Relaxed structures from a DFT study of interstitial Zn at the Ga core of the 90° Shockley partial in GaAs (F-43m)

They can include metastable forms and reference structures, such as a clean host or a free molecule. Learned potentials proposed many of the starting structures, and made any amorphous part.

The defect in the dipole's cell (As288Ga288Zn, charge -2), relaxed in r2SCAN:
577
Lattice="19.6274 -19.6999 0.0151 21.968 19.6999 -0.0305 0 0 16.0337" pbc="T T T"
As 20.44 -16.825 0.016
As 15.678 -13.535 0.021
As 22.625 -13.536 0.008
Ga 17.997 -12.713 0.018
As 10.978 -10.258 0.027
As 17.967 -10.251 0.016
As 24.876 -10.225 0.005
Ga 13.318 -9.445 0.019
Ga 20.286 -9.434 0.012
Ga 27.177 -9.415 0.007
As 13.368 -6.982 0.01
As 20.322 -6.976 0.013
As 27.2 -6.974 0.006
Ga 22.639 -6.15 0.007
Ga 29.509 -6.19 0.012
Ga 8.583 -6.137 0.013
Ga 15.705 -6.145 0.018
As 36.228 -3.78 -0.008
As 8.492 -3.686 0.003
As 15.842 -3.687 0.015
As 22.763 -3.692 0.001
Ga 3.825 -2.86 0.011
Ga 18.201 -2.869 0.017
As 18.582 -0.429 0.032
Ga 1.193 0.422 0.005
Ga 20.885 0.427 0.005
Ga 7.848 0.453 0.014
As 35.449 2.821 0.017
As 7.643 2.925 -0.005
As 21.154 2.878 0.009
As 14.374 3.019 0.025
Ga 30.604 3.602 0.046
Ga 23.485 3.709 -0.002
Ga 37.757 3.704 0.003
Ga 9.893 3.834 -0.009
Ga 16.655 3.763 0.02
As 30.604 6.095 0.015
As 16.719 6.199 0.017
As 23.586 6.164 0.002
As 9.835 6.255 0.002
Ga 12.141 7.01 0.005
Ga 19.012 7.006 0.009
Ga 25.918 6.971 0.001
Ga 32.939 6.952 0.003
As 12.135 9.434 0
As 25.945 9.433 0
As 19.025 9.452 0.01
Ga 14.434 10.224 0.026
Ga 21.325 10.271 0.003
Ga 28.27 10.252 0.005
As 21.286 12.723 0.002
As 28.236 12.715 -0.006
Ga 16.689 13.484 -0.004
Ga 23.59 13.547 -0.006
As 23.489 16.002 -0.01
Ga 18.852 16.804 -0.008
As 10.078 -0.51 0.09
As 14.406 12.656 0.051
Ga 31.882 -3.011 0.157
Ga 13.88 0.632 0.25
As 32.446 -0.623 0.62
Ga 11.678 0.607 1.445
As 34.692 -0.605 1.778
As 12.268 -3.616 1.899
As 28.76 -0.468 1.904
Ga 24.346 0.424 1.939
As 16.98 -16.82 2.029
Ga 19.281 -15.99 2.022
As 19.166 -13.535 2.019
As 26.032 -13.481 1.994
Ga 14.469 -12.763 2.03
Ga 21.47 -12.715 2.012
As 14.47 -10.283 2.028
As 21.435 -10.259 2.014
As 28.297 -10.232 2.013
Ga 30.612 -9.493 2.014
Ga 9.816 -9.395 2.034
Ga 16.799 -9.443 2.025
Ga 23.736 -9.429 2.015
As 30.601 -7.072 2.007
As 16.844 -6.975 2.031
As 23.765 -6.978 2.012
As 9.827 -6.904 2.017
Ga 19.179 -6.158 2.023
Ga 26.071 -6.166 2.009
Ga 12.187 -6.087 1.972
As 5.018 -3.676 2.029
As 19.314 -3.698 2.028
As 26.162 -3.712 1.994
Ga 35.102 -3.019 2.011
Ga 21.649 -2.858 2.006
Ga 28.471 -2.925 1.991
Ga 7.335 -2.794 2.038
Ga 14.699 -2.805 1.995
As 15.219 -0.386 2.046
As 21.997 -0.412 1.997
Ga 4.579 0.425 2.043
Ga 17.513 0.417 2.035
Ga 39.283 0.424 1.99
As 4.223 2.88 1.999
As 10.982 2.942 1.963
As 17.727 2.875 2.023
As 24.645 2.872 1.99
Ga 34.15 3.558 2.011
Ga 20.03 3.706 2.017
Ga 27.023 3.658 1.991
Ga 6.468 3.783 1.958
Ga 13.224 3.832 2.002
As 27.093 6.132 1.997
As 34.098 6.065 2.002
As 13.276 6.249 2.023
As 20.131 6.162 2.015
Ga 29.441 6.939 2.027
Ga 8.688 7.045 1.989
Ga 15.58 6.996 2.021
Ga 22.441 6.988 2.01
As 15.583 9.429 2.027
As 22.471 9.445 2.01
As 29.461 9.428 2.008
Ga 17.87 10.257 2.016
Ga 24.787 10.268 2.006
As 17.825 12.702 2.017
As 24.757 12.727 2.004
Ga 20.113 13.531 2.005
Ga 27.074 13.564 2.004
As 20.001 15.983 2
Ga 22.281 16.821 1.985
As 21.984 19.28 1.954
Ga 32.891 -6.3 2.097
As 6.917 -0.345 2.102
As 31.703 2.76 2.1
As 32.855 -3.879 2.183
Ga 31.034 0.365 2.33
As 11.891 -0.403 3.677
Ga 11.206 -2.772 3.933
As 38.066 -0.431 3.929
Ga 27.671 0.378 3.913
As 20.424 -16.826 4.029
Ga 22.711 -15.99 4.02
As 15.67 -13.552 4.033
As 22.607 -13.54 4.021
Ga 17.989 -12.725 4.024
Ga 24.897 -12.715 4.018
As 10.981 -10.27 4.031
As 17.965 -10.264 4.026
As 24.856 -10.271 4.02
Ga 27.153 -9.474 4.027
Ga 13.307 -9.41 4.022
Ga 20.283 -9.444 4.021
As 20.323 -6.986 4.023
As 27.15 -7.043 4.017
As 13.332 -6.926 4.006
Ga 29.46 -6.327 4.012
Ga 22.635 -6.154 4.015
Ga 15.684 -6.121 4.03
Ga 8.674 -5.998 4.022
As 29.452 -3.916 3.982
As 15.794 -3.654 4.037
As 22.755 -3.699 4.009
As 8.703 -3.482 4.011
Ga 3.764 -2.881 4.015
Ga 18.174 -2.852 4.028
Ga 25.07 -2.873 3.996
As 3.379 -0.431 3.982
As 25.357 -0.423 3.98
Ga 1.073 0.414 4.001
Ga 20.889 0.422 4.024
Ga 35.671 0.394 3.965
As 28.155 2.815 4.017
As 35.405 2.847 4.008
As 14.301 2.885 3.99
As 21.16 2.875 4.017
As 7.554 3.041 3.975
Ga 16.594 3.695 4.022
Ga 23.497 3.7 4.002
Ga 37.74 3.685 3.996
Ga 9.847 3.827 3.972
As 16.684 6.147 4.026
As 23.6 6.163 4.007
As 9.841 6.251 3.974
Ga 32.941 6.934 4.014
Ga 12.135 7.025 4.022
Ga 18.982 6.973 4.019
Ga 25.934 6.981 4.002
As 12.126 9.447 4.019
As 19.003 9.425 4.02
As 25.972 9.453 4.003
Ga 14.436 10.2 4.039
Ga 21.303 10.254 4.013
Ga 28.304 10.296 4.008
As 21.26 12.707 4.012
As 28.308 12.783 3.998
Ga 16.673 13.504 4.029
Ga 23.561 13.529 4.003
As 23.44 15.981 3.995
Ga 18.828 16.817 3.997
As 36.205 -3.748 4.055
As 18.548 -0.409 4.071
Ga 14.148 0.417 4.072
Ga 8.026 0.643 4.088
Ga 30.574 3.608 4.099
As 30.594 6.096 4.055
As 14.414 12.623 4.068
Ga 31.676 -3.048 4.175
As 31.156 -0.646 4.589
Ga 10.258 0.612 5.069
As 28.884 -0.635 5.765
As 6.724 -0.378 5.918
As 10.914 2.875 5.93
As 16.939 -16.832 6.038
Ga 19.247 -16.003 6.029
As 19.147 -13.545 6.032
As 26.035 -13.502 6.034
Ga 14.501 -12.71 6.04
Ga 21.453 -12.725 6.027
As 21.42 -10.269 6.029
As 28.303 -10.279 6.027
As 14.48 -10.237 6.031
Ga 30.603 -9.491 6.041
Ga 9.819 -9.4 6.033
Ga 16.81 -9.427 6.03
Ga 23.721 -9.445 6.022
As 30.59 -7.068 6.037
As 16.849 -6.964 6.028
As 23.744 -6.996 6.022
As 9.827 -6.906 6.027
Ga 19.183 -6.153 6.027
Ga 26.049 -6.202 6.02
Ga 12.181 -6.075 6.022
As 26.112 -3.757 6.006
As 4.996 -3.7 6.003
As 19.315 -3.696 6.025
As 12.254 -3.593 6.013
Ga 28.414 -3.031 5.971
Ga 21.652 -2.862 6.018
Ga 35.032 -2.901 6.047
Ga 7.299 -2.789 5.978
As 21.985 -0.416 6.027
As 34.722 -0.448 6.018
Ga 4.445 0.417 5.984
Ga 24.308 0.43 6.004
Ga 39.178 0.404 5.977
As 4.217 2.88 6.006
As 17.698 2.867 6.035
As 24.627 2.877 6.013
Ga 13.195 3.703 5.987
Ga 20.016 3.691 6.021
Ga 26.991 3.685 6
Ga 6.48 3.761 6.017
As 20.122 6.15 6.021
As 34.151 6.144 6.021
As 13.247 6.154 6.009
As 27.083 6.151 6.012
Ga 8.71 6.981 6.009
Ga 15.545 6.957 6.03
Ga 22.437 6.974 6.012
Ga 29.429 6.962 6.042
As 15.563 9.399 6.045
As 22.466 9.432 6.012
As 29.458 9.442 6.019
Ga 17.852 10.238 6.024
Ga 24.783 10.252 6.007
As 17.811 12.686 6.031
As 24.747 12.711 6.001
Ga 20.094 13.531 6.013
Ga 27.061 13.545 5.993
As 19.979 15.985 6.009
Ga 22.258 16.818 5.995
As 21.904 19.273 5.957
Ga 32.884 -6.285 6.076
As 32.833 -3.868 6.126
Ga 14.669 -2.799 6.064
Ga 17.394 0.417 6.078
As 31.889 2.838 6.102
Ga 34.227 3.673 6.052
As 15.032 -0.359 6.178
Ga 32.398 0.429 6.346
As 10.031 -0.518 7.216
Ga 10.778 -2.813 7.86
As 25.497 -0.425 7.946
Ga 7.844 0.376 7.92
Ga 27.899 0.394 7.88
As 20.416 -16.831 8.028
Ga 22.703 -15.998 8.022
As 15.671 -13.544 8.046
As 22.609 -13.544 8.027
Ga 17.988 -12.718 8.042
Ga 24.891 -12.689 8.025
As 10.98 -10.256 8.045
As 17.962 -10.254 8.039
As 24.859 -10.251 8.027
Ga 27.163 -9.464 8.024
Ga 13.308 -9.407 8.04
Ga 20.28 -9.437 8.035
As 20.317 -6.977 8.036
As 27.165 -7.028 8.024
As 13.345 -6.924 8.028
Ga 22.634 -6.152 8.029
Ga 29.462 -6.25 8.034
Ga 8.582 -6.134 8.03
Ga 15.698 -6.135 8.037
As 29.479 -3.826 8.006
As 8.473 -3.682 8.008
As 15.828 -3.677 8.043
As 22.758 -3.694 8.025
As 36.178 -3.74 8.047
Ga 3.791 -2.88 8.014
Ga 18.191 -2.865 8.036
Ga 25.08 -2.864 8.013
As 3.38 -0.435 7.989
As 18.546 -0.422 8.049
As 38.152 -0.433 8.02
Ga 1.063 0.406 7.995
Ga 20.866 0.421 8.021
As 28.192 2.843 7.979
As 35.425 2.806 8.04
As 7.606 2.858 7.99
As 21.145 2.872 8.026
As 14.309 2.976 8.036
Ga 9.869 3.686 7.998
Ga 16.608 3.731 8.037
Ga 23.481 3.702 8.017
Ga 37.727 3.689 8.027
As 9.846 6.142 8.003
As 30.605 6.098 8.041
As 16.692 6.17 8.036
As 23.585 6.158 8.019
Ga 32.945 6.946 8.032
Ga 12.13 6.961 8.018
Ga 18.989 6.986 8.025
Ga 25.918 6.967 8.019
As 12.126 9.395 8.017
As 19.009 9.434 8.026
As 25.945 9.428 8.016
Ga 14.418 10.213 8.047
Ga 28.271 10.249 8.024
Ga 21.309 10.259 8.016
As 21.267 12.712 8.012
As 28.235 12.711 8.006
Ga 16.655 13.517 8.027
Ga 23.569 13.533 8.005
As 23.458 15.986 7.994
Ga 18.812 16.813 8.015
Ga 31.742 -3.005 8.126
Ga 35.793 0.327 8.103
Ga 30.6 3.605 8.081
As 14.385 12.65 8.077
Ga 13.901 0.576 8.185
As 32.194 -0.685 8.432
Ga 11.587 0.207 8.849
As 12.203 -3.476 9.905
As 16.972 -16.831 10.047
Ga 19.269 -15.998 10.039
As 19.165 -13.54 10.039
As 26.042 -13.515 10.009
Ga 21.467 -12.72 10.033
As 14.463 -10.264 10.042
As 21.432 -10.264 10.035
As 28.307 -10.275 10.019
Ga 30.613 -9.5 10.027
Ga 16.795 -9.432 10.045
Ga 23.732 -9.436 10.034
As 30.605 -7.078 10.021
As 23.757 -6.985 10.032
As 9.828 -6.891 10.031
Ga 19.172 -6.151 10.042
Ga 26.062 -6.178 10.025
Ga 12.162 -5.993 9.99
As 5.005 -3.692 10.033
As 19.304 -3.692 10.049
As 26.152 -3.726 10.02
Ga 21.643 -2.857 10.028
Ga 28.456 -2.935 10.01
Ga 7.32 -2.817 10.048
Ga 14.663 -2.787 10.018
As 28.747 -0.482 9.964
As 6.838 -0.393 9.984
As 21.981 -0.41 10.016
Ga 4.518 0.405 9.969
Ga 24.337 0.421 9.959
Ga 39.292 0.41 10.008
As 4.227 2.868 10.001
As 10.948 2.881 10.049
As 17.704 2.873 10.04
As 24.645 2.87 10.009
Ga 6.49 3.743 9.98
Ga 20.014 3.7 10.03
Ga 27.024 3.659 10.01
As 27.095 6.134 10.016
As 34.103 6.054 10.03
As 13.255 6.196 10.042
As 20.123 6.155 10.027
Ga 8.709 6.988 9.994
Ga 15.557 6.975 10.042
Ga 22.434 6.984 10.023
As 15.57 9.414 10.045
As 22.466 9.44 10.021
As 29.465 9.43 10.03
Ga 17.858 10.251 10.029
Ga 24.781 10.263 10.018
As 17.817 12.698 10.024
As 24.749 12.721 10.013
Ga 20.105 13.529 10.017
Ga 27.065 13.552 10.014
As 19.997 15.977 10.006
Ga 22.276 16.814 9.998
As 21.986 19.273 9.993
Ga 14.464 -12.752 10.05
Ga 9.82 -9.389 10.051
As 16.834 -6.962 10.053
Ga 32.879 -6.233 10.107
As 32.85 -3.809 10.149
Ga 35.085 -2.834 10.059
As 15.157 -0.37 10.066
As 34.623 -0.45 10.084
Ga 17.47 0.418 10.062
As 31.725 2.732 10.111
Ga 34.176 3.535 10.057
Ga 13.201 3.761 10.055
Ga 29.446 6.937 10.052
Ga 31.058 0.326 10.287
Ga 10.365 0.427 10.885
Ga 8.111 0.603 11.837
Ga 27.649 0.389 11.93
Ga 35.943 0.38 11.913
As 20.438 -16.828 12.041
Ga 22.728 -16.001 12.03
As 15.686 -13.538 12.045
As 22.619 -13.548 12.035
Ga 17.999 -12.714 12.04
Ga 24.909 -12.723 12.028
As 10.98 -10.265 12.049
As 17.971 -10.255 12.041
As 24.864 -10.276 12.032
Ga 27.161 -9.477 12.023
Ga 13.299 -9.381 12.031
Ga 20.286 -9.438 12.038
As 20.323 -6.982 12.039
As 27.158 -7.045 12.025
As 13.312 -6.886 12.019
Ga 29.466 -6.319 12.02
Ga 22.635 -6.151 12.033
Ga 8.673 -6.001 12.038
As 29.47 -3.909 11.998
As 22.755 -3.698 12.029
As 36.233 -3.74 12.03
As 8.707 -3.491 12.027
Ga 3.786 -2.878 12.03
Ga 25.071 -2.876 12.019
Ga 18.154 -2.844 12.046
As 3.468 -0.42 12.008
As 25.345 -0.426 12.003
As 38.269 -0.429 12.042
Ga 1.143 0.416 12.019
Ga 20.866 0.424 12.037
As 28.158 2.817 12.034
As 21.155 2.876 12.028
As 7.586 2.997 12.006
Ga 23.492 3.702 12.014
Ga 37.751 3.701 12.018
Ga 9.855 3.835 12.018
As 16.686 6.152 12.045
As 23.598 6.166 12.02
As 9.842 6.259 12.023
Ga 32.945 6.937 12.029
Ga 12.139 7.027 12.038
Ga 18.984 6.976 12.032
Ga 25.931 6.985 12.016
As 19.009 9.427 12.028
As 12.131 9.452 12.032
As 25.97 9.457 12.018
Ga 14.436 10.225 12.05
Ga 21.308 10.258 12.026
Ga 28.303 10.299 12.025
As 21.269 12.71 12.022
As 28.306 12.786 12.013
Ga 16.684 13.52 12.034
Ga 23.569 13.534 12.016
As 23.458 15.988 12.006
Ga 18.866 16.816 12.022
Ga 15.67 -6.1 12.051
As 15.767 -3.63 12.062
Ga 11.214 -2.773 12.058
As 18.519 -0.402 12.096
Ga 14.143 0.441 12.111
As 35.454 2.831 12.051
As 14.298 2.901 12.054
Ga 30.595 3.573 12.108
Ga 16.595 3.7 12.051
As 30.604 6.076 12.076
As 14.416 12.653 12.067
Ga 31.698 -3.036 12.169
As 11.929 -0.457 12.461
As 31.229 -0.634 12.646
As 28.915 -0.605 13.761
As 34.884 -0.452 13.943
As 7.001 -0.335 13.898
Ga 19.275 -15.993 14.047
As 19.165 -13.536 14.046
As 26.05 -13.499 14.046
Ga 14.507 -12.706 14.043
Ga 21.469 -12.72 14.04
As 21.433 -10.263 14.041
As 14.482 -10.235 14.032
As 28.306 -10.234 14.041
Ga 9.813 -9.401 14.049
Ga 16.81 -9.422 14.042
Ga 23.733 -9.435 14.032
As 16.848 -6.961 14.037
As 23.757 -6.986 14.035
As 30.609 -7.04 14.048
As 9.823 -6.912 14.046
Ga 19.181 -6.15 14.04
Ga 26.065 -6.191 14.029
As 5.025 -3.674 14.026
As 19.311 -3.695 14.035
As 26.143 -3.746 14.024
Ga 28.447 -2.997 13.979
Ga 21.646 -2.861 14.032
Ga 35.1 -2.914 14.027
Ga 7.343 -2.793 13.999
As 21.974 -0.414 14.035
Ga 4.637 0.423 13.977
Ga 24.29 0.437 14.012
Ga 39.357 0.43 14.023
As 4.244 2.874 14.021
As 24.624 2.882 14.025
As 10.955 3.003 14.032
Ga 20.028 3.7 14.035
Ga 26.988 3.692 14.008
Ga 34.259 3.683 14.05
Ga 6.499 3.757 14.038
As 13.275 6.218 14.035
As 20.13 6.16 14.035
As 27.079 6.156 14.026
As 34.155 6.151 14.037
Ga 8.704 7.035 14.029
Ga 15.572 6.994 14.048
Ga 22.443 6.985 14.026
Ga 29.428 6.957 14.05
As 22.473 9.443 14.028
As 29.455 9.439 14.034
Ga 17.873 10.247 14.034
Ga 24.79 10.266 14.023
As 17.838 12.688 14.028
As 24.76 12.728 14.018
Ga 20.121 13.532 14.032
Ga 27.078 13.564 14.012
As 20.02 15.981 14.026
Ga 22.3 16.821 14.02
As 22.048 19.282 14.015
As 16.975 -16.822 14.058
Ga 30.614 -9.467 14.053
Ga 32.906 -6.263 14.088
Ga 12.181 -6.096 14.079
As 32.879 -3.835 14.13
As 12.249 -3.633 14.112
Ga 14.648 -2.771 14.103
Ga 17.393 0.422 14.128
As 31.929 2.805 14.13
As 17.718 2.873 14.053
Ga 13.23 3.787 14.055
As 15.58 9.43 14.053
As 15.031 -0.321 14.248
Zn 11.043 0.632 14.319
Ga 32.625 0.416 14.352
As 25.488 -0.419 15.948
Ga 27.884 0.405 15.866
Ga 35.934 0.376 15.946
Ga 22.723 -15.995 16.04
Ga 24.901 -12.667 16.032
As 29.565 -3.738 16.025
Ga 25.084 -2.861 16.019
Ga 10.821 -2.845 16.02
As 3.542 -0.402 16.021
As 38.243 -0.432 16.011
As 28.19 2.848 15.986
